Relaxed crystal structures

Na2NiO3 (C2/m), relaxed in PBE:
{"group": "C2/m", "cell": {"a": 5.215, "b": 9.044, "c": 5.621, "beta": 108.64}, "sites": [["Ni", "4g", 0, 0.3329, 0], ["Na", "2a", 0, 0, 0], ["Na", "2d", 0.5, 0, 0.5], ["Na", "4h", 0.5, 0.3419, 0.5], ["O", "8j", 0.2556, 0.1887, 0.1963], ["O", "4i", 0.6917, 0, 0.1975]]}
